Relaxed structures: Cmcm ZrGe2(010) on I41/a SrWO4(001)

2 cells of ZrGe2(010) on 1 of SrWO4(001), with [10-1] along [100]; the film is strained by +1.6% and +0.3% in the plane and −0.6% along its normal. The learned potential PET-MAD placed the film on the substrate, for up to three pairs of terminations. DFT then relaxed up to 6 Å on each side of the interface, with the rest of the substrate held and the rest of the film rigid, and the same atoms of each slab alone.

The interface (16 Ge, 28 O, 7 Sr, 7 W and 8 Zr atoms), relaxed in r2SCAN+rVV10:
66
Lattice="5.4062 0 0 0 5.4062 0 0 0 48" pbc="T T F"
O 4.549 1.18 6.807
O 0.85 4.234 6.806
W 5.401 0.002 7.807
Sr 2.697 2.704 7.758
O 1.288 0.875 8.725
O 4.111 4.533 8.724
O 4.134 1.89 9.713
O 1.267 3.517 9.714
Sr 2.701 0 10.687
W 5.404 2.703 10.675
O 0.777 1.449 11.674
O 4.627 3.958 11.674
O 3.48 1.431 12.674
O 1.926 3.975 12.674
Sr 0 0 13.662
W 2.703 2.703 13.662
O 1.431 1.926 14.651
O 3.975 3.48 14.651
O 3.975 0.777 15.634
O 1.431 4.629 15.634
W 2.703 0 16.623
Sr 0 2.703 16.623
O 1.926 1.272 17.611
O 3.48 4.134 17.611
O 4.629 1.272 18.595
O 0.777 4.134 18.595
W 0 0 19.584
Sr 2.703 2.703 19.584
O 1.272 0.777 20.572
O 4.134 4.629 20.572
O 4.106 1.906 21.536
O 1.298 3.505 21.534
W 5.404 2.708 22.469
Sr 2.701 0.004 22.613
O 0.761 1.444 23.457
O 4.642 3.974 23.457
O 3.463 1.411 24.8
O 1.935 4.011 24.789
Sr 5.405 0.009 25.38
W 2.697 2.714 25.766
O 1.218 1.77 26.409
O 4.167 3.668 26.412
Zr 1.426 1.534 28.462
Zr 3.954 3.914 28.462
Ge 4.115 1.232 28.858
Ge 1.265 4.217 28.859
Ge 2.691 0.024 30.771
Ge 5.393 2.726 30.776
Zr 5.394 0.023 31.459
Zr 2.69 2.727 31.497
Ge 1.338 1.377 33.664
Ge 4.043 1.374 33.663
Ge 1.34 4.077 33.663
Ge 4.041 4.08 33.664
Zr 2.687 0.025 35.843
Zr 5.39 2.728 35.843
Ge 5.391 0.025 36.554
Ge 2.688 2.728 36.554
Ge 1.337 1.369 38.41
Ge 4.04 4.073 38.41
Zr 4.039 1.369 38.866
Zr 1.336 4.072 38.866
Ge 2.691 0.021 41.153
Ge 5.393 0.027 41.155
Ge 2.69 2.73 41.155
Ge 5.394 2.724 41.153

The strained slab of Cmcm ZrGe2(010) alone (16 Ge and 8 Zr atoms), relaxed in r2SCAN+rVV10:
24
Lattice="5.4062 0 0 0 5.4062 0 0 0 25.6" pbc="T T F"
Zr 1.339 1.391 6.537
Ge 4.042 1.391 6.466
Ge 1.339 4.094 6.466
Zr 4.042 4.094 6.537
Ge 2.689 0.038 8.616
Ge 5.392 2.741 8.616
Zr 5.392 0.038 9.407
Zr 2.689 2.741 9.407
Ge 1.337 1.391 11.587
Ge 4.042 1.388 11.585
Ge 1.339 4.091 11.585
Ge 4.04 4.095 11.587
Zr 2.686 0.039 13.766
Zr 5.389 2.742 13.766
Ge 5.39 0.04 14.476
Ge 2.687 2.743 14.476
Ge 1.335 1.384 16.332
Ge 4.039 4.087 16.332
Zr 4.038 1.384 16.788
Zr 1.335 4.087 16.788
Ge 2.69 0.035 19.075
Ge 5.392 0.041 19.077
Ge 2.689 2.744 19.077
Ge 5.393 2.738 19.075

The interface (16 Ge, 28 O, 7 Sr, 7 W and 8 Zr atoms), relaxed in r2SCAN+rVV10:
66
Lattice="5.4062 0 0 0 5.4062 0 0 0 48" pbc="T T F"
O 4.549 1.18 6.786
O 0.85 4.234 6.785
Sr 2.697 2.704 7.737
W 5.401 0.002 7.785
O 1.288 0.875 8.704
O 4.111 4.533 8.702
O 4.134 1.89 9.691
O 1.267 3.517 9.692
Sr 2.701 0 10.665
W 5.404 2.703 10.654
O 0.777 1.449 11.652
O 4.627 3.958 11.653
O 3.48 1.431 12.652
O 1.926 3.975 12.652
Sr 0 0 13.641
W 2.703 2.703 13.641
O 1.431 1.926 14.629
O 3.975 3.48 14.629
O 3.975 0.777 15.613
O 1.431 4.629 15.613
W 2.703 0 16.601
Sr 0 2.703 16.601
O 1.926 1.272 17.59
O 3.48 4.134 17.59
O 4.629 1.272 18.574
O 0.777 4.134 18.574
W 0 0 19.562
Sr 2.703 2.703 19.562
O 1.272 0.777 20.551
O 4.134 4.629 20.551
O 4.11 1.913 21.522
O 1.297 3.492 21.522
W 0.001 2.702 22.467
Sr 2.704 5.405 22.572
O 0.757 1.422 23.444
O 4.651 3.982 23.445
O 3.476 1.483 24.703
O 1.933 3.92 24.703
Sr 0.001 5.405 25.377
W 2.704 2.702 25.763
O 1.317 1.707 26.443
O 4.093 3.695 26.443
Ge 1.345 4.132 28.25
Ge 4.065 1.267 28.25
Zr 1.36 1.421 28.621
Zr 4.05 3.978 28.622
Ge 0.002 2.698 30.904
Ge 2.705 2.698 30.882
Ge 0.002 5.401 30.877
Ge 2.705 5.401 30.867
Zr 4.056 1.347 33.088
Zr 1.353 4.05 33.088
Ge 1.354 1.347 33.799
Ge 4.057 4.05 33.799
Ge 2.709 2.696 35.535
Ge 0.006 5.399 35.535
Zr 0.007 2.697 36.25
Zr 2.71 5.4 36.25
Ge 1.361 1.344 38.448
Ge 4.064 1.346 38.446
Ge 1.36 4.049 38.446
Ge 4.064 4.047 38.448
Zr 2.702 2.694 40.591
Zr 5.405 5.397 40.591
Ge 0.002 2.696 41.14
Ge 2.705 5.399 41.14

The strained slab of Cmcm ZrGe2(010) alone (16 Ge and 8 Zr atoms), relaxed in r2SCAN+rVV10:
24
Lattice="5.4062 0 0 0 5.4062 0 0 0 26.88" pbc="T T F"
Ge 4.061 1.343 7.02
Ge 1.358 4.046 7.018
Zr 1.358 1.343 7.633
Zr 4.061 4.047 7.633
Ge 0.007 2.695 9.806
Ge 2.71 2.696 9.809
Ge 0.008 5.399 9.809
Ge 2.711 5.399 9.806
Zr 4.061 1.344 11.994
Zr 1.358 4.047 11.994
Ge 1.359 1.344 12.704
Ge 4.062 4.047 12.704
Ge 2.714 2.693 14.441
Ge 0.011 5.396 14.441
Zr 0.011 2.694 15.155
Zr 2.714 5.397 15.155
Ge 1.365 1.342 17.353
Ge 4.068 1.344 17.351
Ge 1.365 4.047 17.351
Ge 4.069 4.045 17.353
Zr 2.707 2.692 19.496
Zr 0.003 5.395 19.496
Ge 0.006 2.693 20.046
Ge 2.709 5.396 20.046

The interface (16 Ge, 28 O, 7 Sr, 7 W and 8 Zr atoms), relaxed in r2SCAN+rVV10:
66
Lattice="5.4062 0 0 0 5.4062 0 0 0 48" pbc="T T F"
O 4.549 1.18 6.73
O 0.85 4.234 6.729
W 5.401 0.002 7.73
Sr 2.697 2.704 7.681
O 1.288 0.875 8.648
O 4.111 4.533 8.647
O 4.134 1.89 9.636
O 1.267 3.517 9.637
Sr 2.701 0 10.61
W 5.404 2.703 10.598
O 0.777 1.449 11.597
O 4.627 3.958 11.597
O 3.48 1.431 12.597
O 1.926 3.975 12.597
Sr 0 0 13.585
W 2.703 2.703 13.585
O 1.431 1.926 14.574
O 3.975 3.48 14.574
O 3.975 0.777 15.557
O 1.431 4.629 15.557
W 2.703 0 16.546
Sr 0 2.703 16.546
O 1.926 1.272 17.534
O 3.48 4.134 17.534
O 4.629 1.272 18.518
O 0.777 4.134 18.518
W 0 0 19.507
Sr 2.703 2.703 19.507
O 1.272 0.777 20.495
O 4.134 4.629 20.495
O 4.168 1.914 21.484
O 1.232 3.482 21.486
Sr 2.702 5.394 22.445
W 0 2.692 22.504
O 0.843 1.433 23.465
O 4.559 3.94 23.477
O 3.599 1.394 24.351
O 1.805 3.976 24.352
W 2.693 2.678 25.241
Sr 5.397 5.381 25.442
O 1.53 1.837 26.265
O 3.839 3.51 26.302
Ge 4.095 1.009 28.742
Ge 1.159 3.988 28.753
Ge 1.182 1.072 28.891
Ge 4.082 3.918 28.882
Zr 2.632 2.503 30.857
Zr 5.33 5.213 31.211
Ge 5.334 2.51 31.575
Ge 2.629 5.209 31.575
Ge 3.981 1.152 33.437
Ge 1.278 3.855 33.437
Zr 1.278 1.153 34.151
Zr 3.981 3.856 34.151
Ge 2.628 2.506 36.33
Ge 5.332 2.502 36.329
Ge 2.629 5.206 36.329
Ge 5.331 5.209 36.33
Zr 3.977 1.152 38.479
Zr 1.274 3.855 38.479
Ge 1.273 1.154 39.269
Ge 3.976 3.857 39.269
Zr 5.329 2.505 41.3
Zr 2.625 5.208 41.3
Ge 2.628 2.505 41.391
Ge 5.331 5.208 41.391

The strained slab of Cmcm ZrGe2(010) alone (16 Ge and 8 Zr atoms), relaxed in r2SCAN+rVV10:
24
Lattice="5.4062 0 0 0 5.4062 0 0 0 25.6" pbc="T T F"
Ge 3.967 1.102 6.4
Ge 1.264 3.805 6.4
Ge 1.264 1.101 6.536
Ge 3.967 3.805 6.536
Zr 2.616 2.453 8.784
Zr 5.319 5.157 8.784
Ge 5.319 2.453 9.223
Ge 2.616 5.157 9.223
Ge 3.968 1.102 11.123
Ge 1.264 3.805 11.123
Zr 1.265 1.103 11.837
Zr 3.968 3.806 11.837
Ge 2.614 2.456 14.016
Ge 5.319 2.452 14.015
Ge 2.616 5.155 14.015
Ge 5.317 5.159 14.016
Zr 3.964 1.102 16.165
Zr 1.261 3.805 16.165
Ge 1.259 1.104 16.955
Ge 3.962 3.807 16.955
Zr 5.315 2.455 18.986
Zr 2.612 5.158 18.986
Ge 2.615 2.455 19.077
Ge 5.318 5.158 19.077
